Relaxed structures: Fm-3m HoAs(100) on Pm-3m ScF3(110)

4 cells of HoAs(100) on 3 of ScF3(110), with [001] along [1-10]; the film is strained by +4.9% and −1.1% in the plane and −0.3% along its normal. The learned potential PET-MAD placed the film on the substrate, for up to three pairs of terminations. DFT then relaxed up to 6 Å on each side of the interface, with the rest of the substrate held and the rest of the film rigid, and the same atoms of each slab alone.

The interface (16 As, 63 F, 16 Ho and 21 Sc atoms), relaxed in r2SCAN+rVV10:
116
Lattice="0 5.7015 0 -12.0947 0 0 0 0 44.8" pbc="T T F"
F -8.063 0.717 7.232
F -4.032 0.717 7.232
F 0 0.717 7.232
Sc -12.089 0.013 8.92
Sc -8.058 0.013 8.92
Sc -4.026 0.013 8.92
F -10.074 5.467 8.95
F -6.043 5.467 8.95
F -2.011 5.467 8.95
F -8.064 4.084 10.151
F -4.032 4.084 10.151
F -0.001 4.084 10.151
F -12.093 1.382 10.325
F -8.062 1.382 10.325
F -4.03 1.382 10.325
Sc -12.092 2.854 11.711
F -10.076 2.851 11.737
Sc -8.06 2.854 11.711
F -6.045 2.851 11.737
Sc -4.029 2.854 11.711
F -2.013 2.851 11.737
F -8.063 1.425 13.128
F -4.032 1.425 13.128
F 0 1.425 13.128
F -8.063 4.276 13.128
F -4.032 4.276 13.128
F 0 4.276 13.128
F -10.079 0 14.553
Sc -8.063 0 14.553
F -6.047 0 14.553
Sc -4.032 0 14.553
F -2.016 0 14.553
Sc 0 0 14.553
F -8.063 1.425 15.979
F -4.032 1.425 15.979
F 0 1.425 15.979
F -8.063 4.276 15.979
F -4.032 4.276 15.979
F 0 4.276 15.979
F -10.079 2.851 17.404
Sc -8.063 2.851 17.404
F -6.047 2.851 17.404
Sc -4.032 2.851 17.404
F -2.016 2.851 17.404
Sc 0 2.851 17.404
F -8.063 1.425 18.829
F -4.032 1.425 18.829
F 0 1.425 18.829
F -8.063 4.276 18.829
F -4.032 4.276 18.829
F 0 4.276 18.829
F -10.079 0 20.255
Sc -8.063 0 20.255
F -6.047 0 20.255
Sc -4.032 0 20.255
F -2.016 0 20.255
Sc 0 0 20.255
F -8.063 1.425 21.68
F -4.032 1.425 21.68
F 0 1.425 21.68
F -8.063 4.276 21.68
F -4.032 4.276 21.68
F 0 4.276 21.68
F -6.048 2.982 23.013
Sc -8.037 2.814 23.121
Sc -4.058 2.814 23.121
Sc 0 2.917 23.08
F -10.064 2.792 23.153
F -2.031 2.791 23.154
F -0.001 4.653 24.119
F -7.723 1.192 24.34
F -4.373 1.192 24.339
F -8.013 4.089 24.699
F -4.082 4.088 24.699
F 0.001 1.945 24.813
F -10.097 0.011 25.455
F -1.999 0.014 25.455
Sc -0.001 0.172 25.679
Sc -8.148 5.693 25.912
Sc -3.948 5.693 25.912
F -6.048 5.293 26.448
F -8.631 1.762 26.673
F -3.467 1.762 26.674
F -0.001 4.257 26.753
As -0.001 1.637 28.608
As -8.988 4.722 28.593
As -3.108 4.722 28.593
Ho -9.009 1.874 28.785
As -6.048 1.887 28.809
Ho -3.087 1.874 28.785
Ho -6.048 4.717 28.814
Ho -0.001 4.531 28.858
As -9.089 1.836 31.642
Ho -6.048 1.84 31.618
As -3.008 1.836 31.642
Ho -0.001 1.762 31.579
Ho -9.045 4.689 31.596
As -6.048 4.695 31.649
Ho -3.051 4.689 31.595
As -0.001 4.611 31.657
Ho -9.069 1.817 34.496
As -6.051 1.819 34.467
Ho -3.022 1.817 34.496
As -0.003 1.819 34.467
Ho -12.092 4.668 34.496
As -9.074 4.67 34.467
Ho -6.045 4.668 34.496
As -3.027 4.67 34.467
Ho -6.051 1.819 37.282
Ho -0.004 1.819 37.282
Ho -9.075 4.67 37.282
Ho -3.027 4.67 37.282
As -9.072 1.819 37.423
As -3.025 1.819 37.423
As -6.048 4.67 37.423
As -0.001 4.67 37.423

The strained slab of Fm-3m HoAs(100) alone (16 As and 16 Ho atoms), relaxed in r2SCAN+rVV10:
32
Lattice="0 5.7015 0 -12.0947 0 0 0 0 22.4" pbc="T T F"
As -6.047 1.804 6.857
As 0 1.804 6.857
As -9.071 4.655 6.857
As -3.024 4.655 6.857
Ho -9.072 1.804 7.021
Ho -3.025 1.804 7.021
Ho -6.048 4.655 7.021
Ho -0.001 4.655 7.021
As -9.071 1.803 9.802
Ho -6.047 1.803 9.759
As -3.024 1.803 9.802
Ho 0 1.803 9.759
Ho -9.071 4.653 9.759
As -6.048 4.654 9.802
Ho -3.024 4.653 9.759
As 0 4.654 9.802
As -6.05 1.801 12.632
As -0.003 1.801 12.632
As -9.074 4.652 12.632
As -3.026 4.652 12.632
Ho -9.068 1.8 12.661
Ho -3.021 1.8 12.661
Ho -12.092 4.651 12.661
Ho -6.045 4.651 12.661
Ho -6.051 1.802 15.446
Ho -0.003 1.802 15.446
Ho -9.074 4.652 15.446
Ho -3.027 4.652 15.446
As -9.071 1.802 15.588
As -3.024 1.802 15.588
As -6.048 4.652 15.588
As 0 4.652 15.588
